Relaxed structures: Cmcm ZrSi2(010) on 4H SiC(11-20)

4 cells of ZrSi2(010) on 1 of SiC(11-20), with [101] along [1-100]; the film is strained by +2.5% and −3.1% in the plane and +0.6% along its normal. The learned potential PET-MAD placed the film on the substrate, for up to three pairs of terminations. DFT then relaxed up to 6 Å on each side of the interface, with the rest of the substrate held and the rest of the film rigid, and the same atoms of each slab alone.

The interface (48 C, 80 Si and 16 Zr atoms), relaxed in r2SCAN+rVV10:
144
Lattice="5.3243 0 0 0 10.0628 0 0 0 44.8" pbc="T T F"
C 2.645 1.851 6.715
C 2.679 6.88 6.719
C 0.902 4.351 6.796
C 4.418 9.383 6.798
Si 2.85 0.123 6.957
Si 1.081 2.62 6.984
Si 2.468 5.153 6.96
Si 4.242 7.652 6.986
Si 3.545 2.509 8.206
Si 5.302 5.022 8.231
Si 1.777 7.544 8.206
C 1.769 9.423 8.25
Si 0.018 10.053 8.233
C 5.302 1.866 8.252
C 3.55 4.388 8.25
C 0.02 6.898 8.253
C 2.665 1.886 9.79
Si 0.885 2.518 9.821
C 0.871 4.41 9.802
Si 2.649 5.029 9.817
C 2.658 6.919 9.789
Si 4.438 7.549 9.821
C 4.45 9.441 9.805
Si 2.672 10.06 9.817
C 5.322 1.882 11.342
Si 3.547 2.513 11.335
C 3.547 4.406 11.339
Si 5.322 5.027 11.341
C 0.002 6.913 11.341
Si 1.776 7.545 11.335
C 1.777 9.437 11.339
Si 0.002 10.059 11.341
C 2.662 1.884 12.876
Si 0.887 2.515 12.876
C 0.887 4.407 12.876
Si 2.662 5.03 12.876
C 2.662 6.916 12.876
Si 4.437 7.546 12.876
C 4.437 9.438 12.876
Si 2.662 10.062 12.876
C 0 1.884 14.413
Si 3.549 2.515 14.413
C 3.549 4.407 14.413
Si 0 5.03 14.413
C 0 6.916 14.413
Si 1.775 7.546 14.413
C 1.775 9.438 14.413
Si 0 10.062 14.413
C 2.662 1.884 15.95
Si 0.887 2.515 15.95
C 0.887 4.407 15.95
Si 2.662 5.03 15.95
C 2.662 6.916 15.95
Si 4.437 7.546 15.95
C 4.437 9.438 15.95
Si 2.662 10.062 15.95
C 0 1.884 17.486
Si 3.549 2.515 17.486
C 3.549 4.407 17.486
Si 0 5.03 17.486
C 0 6.916 17.486
Si 1.775 7.546 17.486
C 1.775 9.438 17.486
Si 0 10.062 17.486
C 2.658 1.883 19.016
Si 0.883 2.515 19.027
C 0.879 4.407 19.024
Si 2.655 5.031 19.023
C 2.664 6.916 19.022
Si 4.44 7.545 19.029
C 4.446 9.438 19.024
Si 2.67 10.06 19.024
Si 3.54 2.518 20.547
Si 0.024 0.001 20.552
C 5.316 1.886 20.569
C 3.528 4.408 20.567
Si 5.303 5.032 20.553
C 0.004 6.916 20.575
Si 1.78 7.547 20.558
C 1.798 9.437 20.571
Si 2.713 0.003 22.105
C 2.634 1.876 22.062
Si 0.872 2.521 22.117
C 0.855 4.402 22.086
Si 2.617 5.033 22.104
C 2.68 6.912 22.085
Si 4.444 7.554 22.123
C 4.476 9.431 22.085
C 5.278 1.865 23.622
Si 3.516 2.503 23.562
C 3.475 4.388 23.615
Si 5.238 5.053 23.567
C 0.031 6.923 23.637
Si 1.796 7.558 23.594
C 1.878 9.444 23.643
Si 0.094 10.06 23.57
Si 0.29 2.165 25.48
Si 2.962 4.679 25.468
Si 5.094 7.097 25.546
Si 2.545 9.714 25.468
Si 2.698 2.059 25.692
Si 0.4 4.508 25.73
Si 2.635 7.022 25.698
Si 4.987 9.631 25.76
Zr 4.046 3.329 27.647
Zr 1.243 0.799 27.664
Zr 3.836 8.353 27.719
Zr 1.306 5.869 27.761
Si 3.914 0.821 28.546
Si 1.331 3.314 28.548
Si 3.959 5.83 28.55
Si 1.216 8.384 28.565
Si 5.269 2.07 30.081
Si 2.607 4.586 30.081
Si 5.269 7.102 30.081
Si 2.607 9.617 30.081
Zr 2.606 2.071 30.898
Zr 5.268 4.587 30.898
Zr 2.606 7.102 30.898
Zr 5.268 9.618 30.898
Si 1.274 0.813 33.038
Si 3.937 0.812 33.041
Si 1.275 3.328 33.041
Si 3.937 3.329 33.038
Si 1.274 5.845 33.038
Si 3.937 5.844 33.041
Si 1.275 8.359 33.041
Si 3.937 8.36 33.038
Zr 5.266 2.071 35.155
Zr 2.604 4.587 35.155
Zr 5.266 7.102 35.155
Zr 2.604 9.618 35.155
Si 2.605 2.073 36.078
Si 5.267 4.588 36.078
Si 2.605 7.104 36.078
Si 5.267 9.62 36.078
Si 1.276 0.815 37.744
Si 3.938 3.33 37.744
Si 1.276 5.846 37.744
Si 3.938 8.362 37.744
Zr 3.936 0.814 38.12
Zr 1.274 3.329 38.12
Zr 3.936 5.845 38.12
Zr 1.274 8.361 38.12

The strained slab of Cmcm ZrSi2(010) alone (32 Si and 16 Zr atoms), relaxed in r2SCAN+rVV10:
48
Lattice="5.3243 0 0 0 10.0628 0 0 0 25.6" pbc="T T F"
Si 2.676 2.047 6.514
Si 5.201 2.041 6.507
Si 0.035 4.574 6.51
Si 2.517 4.566 6.501
Si 2.66 7.073 6.516
Si 5.216 7.065 6.508
Si 0.035 9.607 6.498
Si 2.518 9.599 6.49
Zr 1.27 0.821 8.738
Zr 3.933 3.337 8.724
Zr 1.27 5.852 8.746
Zr 3.933 8.367 8.716
Si 3.931 0.823 9.46
Si 1.269 3.338 9.462
Si 3.931 5.856 9.462
Si 1.269 8.371 9.46
Si 5.266 2.081 11.028
Si 2.603 4.597 11.028
Si 5.266 7.113 11.028
Si 2.603 9.628 11.028
Zr 2.603 2.082 11.845
Zr 5.265 4.597 11.845
Zr 2.603 7.113 11.845
Zr 5.265 9.629 11.845
Si 1.271 0.824 13.985
Si 3.934 0.823 13.988
Si 1.272 3.339 13.988
Si 3.933 3.34 13.985
Si 1.271 5.855 13.985
Si 3.934 5.854 13.988
Si 1.272 8.37 13.988
Si 3.933 8.371 13.985
Zr 5.263 2.082 16.102
Zr 2.601 4.598 16.102
Zr 5.263 7.113 16.102
Zr 2.601 9.629 16.102
Si 2.602 2.083 17.025
Si 5.264 4.599 17.025
Si 2.602 7.115 17.025
Si 5.264 9.631 17.025
Si 1.272 0.825 18.691
Si 3.934 3.341 18.691
Si 1.272 5.857 18.691
Si 3.934 8.372 18.691
Zr 3.933 0.824 19.067
Zr 1.271 3.34 19.067
Zr 3.933 5.856 19.067
Zr 1.271 8.371 19.067

The interface (48 C, 80 Si and 16 Zr atoms), relaxed in r2SCAN+rVV10:
144
Lattice="5.3243 0 0 0 10.0628 0 0 0 44.8" pbc="T T F"
C 2.645 1.851 6.579
C 2.679 6.88 6.583
C 0.902 4.351 6.66
C 4.418 9.383 6.662
Si 2.85 0.123 6.821
Si 1.081 2.62 6.848
Si 2.468 5.153 6.824
Si 4.242 7.652 6.85
C 5.302 1.866 8.117
Si 3.545 2.509 8.07
C 3.55 4.388 8.115
Si 5.302 5.022 8.096
C 0.02 6.898 8.117
Si 1.777 7.544 8.071
C 1.769 9.423 8.114
Si 0.018 10.053 8.098
C 2.665 1.886 9.655
Si 0.885 2.518 9.685
C 0.871 4.41 9.667
Si 2.649 5.029 9.681
C 2.658 6.919 9.654
Si 4.438 7.549 9.686
C 4.45 9.441 9.67
Si 2.672 10.06 9.682
C 5.322 1.882 11.206
Si 3.547 2.513 11.199
C 3.547 4.406 11.203
Si 5.322 5.027 11.205
C 0.002 6.913 11.206
Si 1.776 7.545 11.199
C 1.777 9.437 11.203
Si 0.002 10.059 11.206
C 2.662 1.884 12.74
Si 0.887 2.515 12.74
C 0.887 4.407 12.74
Si 2.662 5.03 12.74
C 2.662 6.916 12.74
Si 4.437 7.546 12.74
C 4.437 9.438 12.74
Si 2.662 10.062 12.74
C 0 1.884 14.277
Si 3.549 2.515 14.277
C 3.549 4.407 14.277
Si 0 5.03 14.277
C 0 6.916 14.277
Si 1.775 7.546 14.277
C 1.775 9.438 14.277
Si 0 10.062 14.277
C 2.662 1.884 15.814
Si 0.887 2.515 15.814
C 0.887 4.407 15.814
Si 2.662 5.03 15.814
C 2.662 6.916 15.814
Si 4.437 7.546 15.814
C 4.437 9.438 15.814
Si 2.662 10.062 15.814
C 0 1.884 17.351
Si 3.549 2.515 17.351
C 3.549 4.407 17.351
Si 0 5.03 17.351
C 0 6.916 17.351
Si 1.775 7.546 17.351
C 1.775 9.438 17.351
Si 0 10.062 17.351
C 2.657 1.884 18.878
Si 0.882 2.517 18.894
C 0.879 4.407 18.895
Si 2.656 5.03 18.895
C 2.667 6.913 18.884
Si 4.442 7.542 18.898
C 4.442 9.436 18.883
Si 2.669 10.059 18.881
Si 0.019 0.003 20.406
C 5.313 1.891 20.438
Si 3.54 2.528 20.402
C 3.524 4.415 20.447
Si 5.306 5.026 20.436
C 0.011 6.909 20.447
Si 1.789 7.538 20.423
C 1.787 9.429 20.413
C 2.614 1.866 21.898
C 4.448 9.414 21.919
Si 2.679 10.06 21.946
Si 0.849 2.519 22.016
C 0.852 4.412 21.993
Si 2.629 5.021 22.025
C 2.684 6.915 21.969
Si 4.466 7.529 22.008
Si 3.519 2.433 23.379
Si 0.001 10.023 23.45
C 5.304 1.853 23.544
C 3.499 4.346 23.514
Si 5.193 5.088 23.467
Si 1.798 7.654 23.458
C 1.867 9.509 23.504
C 0.02 6.989 23.619
Zr 1.458 0.941 25.425
Zr 3.943 8.412 25.362
Zr 1.382 5.973 25.547
Zr 4.202 3.464 25.594
Si 4.109 0.881 26.284
Si 1.514 3.432 26.328
Si 1.34 8.499 26.349
Si 4.048 5.973 26.36
Si 0.128 2.155 27.835
Si 2.763 9.724 27.815
Si 2.763 4.694 27.901
Si 0.066 7.216 27.862
Zr 2.782 2.163 28.666
Zr 0.102 4.688 28.669
Zr 2.741 7.222 28.67
Zr 0.095 9.731 28.676
Si 1.43 0.919 30.822
Si 4.093 0.918 30.824
Si 1.431 3.433 30.824
Si 4.092 3.434 30.822
Si 4.093 5.949 30.824
Si 1.43 5.95 30.822
Si 1.431 8.465 30.824
Si 4.092 8.466 30.822
Zr 0.097 2.177 32.965
Zr 2.759 4.693 32.965
Zr 0.097 7.208 32.965
Zr 2.759 9.724 32.965
Si 2.761 2.177 33.779
Si 0.099 4.693 33.779
Si 2.761 7.209 33.779
Si 0.099 9.724 33.779
Si 1.431 0.917 35.322
Si 4.093 3.433 35.322
Si 1.431 5.948 35.322
Si 4.093 8.464 35.322
Zr 4.093 0.916 36.093
Zr 1.431 3.432 36.093
Zr 4.093 5.947 36.093
Zr 1.431 8.463 36.093
Si 0.109 2.169 38.269
Si 2.754 2.172 38.272
Si 0.092 4.688 38.272
Si 2.771 4.685 38.269
Si 0.109 7.201 38.269
Si 2.754 7.204 38.272
Si 0.092 9.72 38.272
Si 2.771 9.716 38.269

The strained slab of Cmcm ZrSi2(010) alone (32 Si and 16 Zr atoms), relaxed in r2SCAN+rVV10:
48
Lattice="5.3243 0 0 0 10.0628 0 0 0 25.6" pbc="T T F"
Si 4.083 0.911 5.588
Si 4.083 5.943 5.882
Zr 1.421 0.911 6.361
Zr 1.421 5.943 6.428
Zr 4.088 3.387 6.486
Zr 4.077 8.499 6.486
Si 1.431 3.417 7.21
Si 1.41 8.469 7.21
Si -0.001 2.043 8.485
Si 2.868 4.804 8.479
Si 5.297 7.081 8.479
Si 2.841 9.842 8.486
Zr 2.701 2.227 9.487
Zr 0.152 4.623 9.479
Zr 2.689 7.262 9.479
Zr 0.141 9.658 9.487
Si 1.421 0.912 11.619
Si 4.084 0.911 11.621
Si 1.422 3.427 11.621
Si 4.083 3.428 11.619
Si 1.421 5.943 11.619
Si 4.084 5.942 11.621
Si 1.422 8.458 11.621
Si 4.083 8.459 11.619
Zr 0.087 2.17 13.762
Zr 2.749 4.686 13.762
Zr 0.087 7.202 13.762
Zr 2.749 9.717 13.762
Si 2.751 2.171 14.576
Si 0.089 4.686 14.576
Si 2.751 7.202 14.576
Si 0.089 9.718 14.576
Si 1.422 0.91 16.119
Si 4.084 3.426 16.119
Si 1.422 5.941 16.119
Si 4.084 8.457 16.119
Zr 4.083 0.909 16.89
Zr 1.421 3.425 16.89
Zr 4.083 5.941 16.89
Zr 1.421 8.457 16.89
Si 0.099 2.163 19.066
Si 2.745 2.166 19.069
Si 0.083 4.681 19.069
Si 2.761 4.678 19.066
Si 0.099 7.194 19.066
Si 2.745 7.197 19.069
Si 0.083 9.713 19.069
Si 2.761 9.71 19.066

The interface (48 C, 80 Si and 16 Zr atoms), relaxed in r2SCAN+rVV10:
144
Lattice="5.3243 0 0 0 10.0628 0 0 0 46.08" pbc="T T F"
C 2.645 1.851 6.967
C 0.902 4.351 7.049
C 2.679 6.88 6.972
C 4.418 9.383 7.05
Si 2.85 0.123 7.209
Si 1.081 2.62 7.236
Si 2.468 5.153 7.212
Si 4.242 7.652 7.238
C 5.302 1.866 8.505
Si 3.545 2.509 8.458
C 3.55 4.388 8.503
Si 5.302 5.022 8.484
C 0.02 6.898 8.505
Si 1.777 7.544 8.459
C 1.769 9.423 8.503
Si 0.018 10.053 8.486
C 2.665 1.886 10.043
C 2.658 6.919 10.042
Si 0.885 2.518 10.074
C 0.871 4.41 10.055
Si 2.649 5.029 10.07
Si 4.438 7.549 10.074
C 4.45 9.441 10.058
Si 2.672 10.06 10.07
C 5.322 1.882 11.594
Si 3.547 2.513 11.588
C 3.547 4.406 11.591
Si 5.322 5.027 11.594
C 0.002 6.913 11.594
Si 1.776 7.545 11.588
C 1.777 9.437 11.591
Si 0.002 10.059 11.594
C 2.662 1.884 13.128
Si 0.887 2.515 13.128
C 0.887 4.407 13.128
Si 2.662 5.03 13.128
C 2.662 6.916 13.128
Si 4.437 7.546 13.128
C 4.437 9.438 13.128
Si 2.662 10.062 13.128
C 0 1.884 14.665
Si 3.549 2.515 14.665
C 3.549 4.407 14.665
Si 0 5.03 14.665
C 0 6.916 14.665
Si 1.775 7.546 14.665
C 1.775 9.438 14.665
Si 0 10.062 14.665
C 2.662 1.884 16.202
Si 0.887 2.515 16.202
C 0.887 4.407 16.202
Si 2.662 5.03 16.202
C 2.662 6.916 16.202
Si 4.437 7.546 16.202
C 4.437 9.438 16.202
Si 2.662 10.062 16.202
C 0 1.884 17.739
Si 3.549 2.515 17.739
C 3.549 4.407 17.739
Si 0 5.03 17.739
C 0 6.916 17.739
Si 1.775 7.546 17.739
C 1.775 9.438 17.739
Si 0 10.062 17.739
Si 2.662 0.001 19.274
C 2.663 1.886 19.281
Si 0.888 2.515 19.277
C 0.89 4.408 19.276
Si 2.663 5.033 19.274
C 2.662 6.918 19.281
Si 4.437 7.547 19.277
C 4.435 9.439 19.276
Si 5.32 0.004 20.814
C 0 1.887 20.813
Si 3.552 2.513 20.824
C 3.558 4.404 20.806
Si 0.005 5.036 20.815
C 0.001 6.918 20.813
Si 1.774 7.544 20.826
C 1.767 9.434 20.805
Si 2.652 0.006 22.325
C 0.9 4.403 22.348
Si 2.672 5.039 22.327
C 4.425 9.435 22.347
C 2.643 1.883 22.355
Si 0.887 2.524 22.354
C 2.684 6.916 22.358
Si 4.44 7.555 22.354
C 5.3 1.89 23.828
C 0.028 6.921 23.827
Si 5.291 0.031 23.888
Si 3.522 2.466 23.933
C 3.528 4.395 23.888
Si 0.034 5.061 23.891
Si 1.806 7.498 23.941
C 1.796 9.43 23.891
Si 2.9 0.006 25.297
Si 2.438 5.01 25.315
Si 0.258 2.211 25.685
Si 5.069 7.242 25.682
Zr 2.808 2.253 26.819
Zr 0.049 4.719 26.781
Zr 2.518 7.281 26.814
Zr 5.264 9.749 26.781
Si 1.355 0.988 28.914
Si 4.022 0.98 28.931
Si 1.35 3.494 28.921
Si 4.017 3.51 28.949
Si 1.302 6.012 28.936
Si 3.964 6.018 28.903
Si 1.308 8.541 28.939
Si 3.973 8.524 28.929
Zr 5.323 2.247 31.105
Zr 2.661 4.763 31.105
Zr 5.323 7.278 31.105
Zr 2.661 9.794 31.105
Si 2.663 2.247 31.919
Si 0.001 4.763 31.919
Si 2.663 7.279 31.919
Si 0.001 9.794 31.919
Si 1.334 0.988 33.451
Si 3.996 3.504 33.451
Si 1.334 6.019 33.451
Si 3.996 8.535 33.451
Zr 3.995 0.988 34.268
Zr 1.333 3.504 34.268
Zr 3.995 6.02 34.268
Zr 1.333 8.536 34.268
Si 0.003 2.248 36.414
Si 2.664 2.247 36.419
Si 0.002 4.763 36.419
Si 2.665 4.764 36.414
Si 0.003 7.28 36.414
Si 2.664 7.278 36.419
Si 0.002 9.794 36.419
Si 2.665 9.795 36.414
Zr 1.331 0.988 38.535
Zr 3.993 3.504 38.535
Zr 1.331 6.02 38.535
Zr 3.993 8.535 38.535
Si 3.993 0.988 39.164
Si 1.331 3.504 39.164
Si 3.993 6.02 39.164
Si 1.331 8.536 39.164

The strained slab of Cmcm ZrSi2(010) alone (32 Si and 16 Zr atoms), relaxed in r2SCAN+rVV10:
48
Lattice="5.3243 0 0 0 10.0628 0 0 0 26.88" pbc="T T F"
Si 0.014 2.175 6.952
Si 2.676 4.691 6.952
Si 0.014 7.207 6.952
Si 2.676 9.722 6.952
Zr 2.676 2.175 7.571
Zr 0.014 4.691 7.571
Zr 2.676 7.206 7.571
Zr 0.014 9.722 7.571
Si 1.345 0.917 9.709
Si 4.007 0.917 9.708
Si 1.345 3.433 9.708
Si 4.007 3.433 9.709
Si 1.345 5.948 9.709
Si 4.007 5.948 9.708
Si 1.345 8.464 9.708
Si 4.007 8.464 9.709
Zr 0.014 2.175 11.858
Zr 2.676 4.69 11.858
Zr 0.014 7.206 11.858
Zr 2.676 9.722 11.858
Si 2.678 2.175 12.672
Si 0.016 4.691 12.672
Si 2.678 7.206 12.672
Si 0.016 9.722 12.672
Si 1.349 0.915 14.204
Si 4.011 3.431 14.204
Si 1.349 5.947 14.204
Si 4.011 8.463 14.204
Zr 4.01 0.916 15.021
Zr 1.348 3.432 15.021
Zr 4.01 5.947 15.021
Zr 1.348 8.463 15.021
Si 0.018 2.176 17.168
Si 2.679 2.175 17.172
Si 0.017 4.69 17.172
Si 2.68 4.691 17.168
Si 0.018 7.207 17.168
Si 2.679 7.206 17.172
Si 0.017 9.722 17.172
Si 2.68 9.723 17.168
Zr 1.346 0.916 19.288
Zr 4.008 3.432 19.288
Zr 1.346 5.947 19.288
Zr 4.008 8.463 19.288
Si 4.008 0.916 19.917
Si 1.345 3.432 19.917
Si 4.008 5.947 19.917
Si 1.345 8.463 19.917
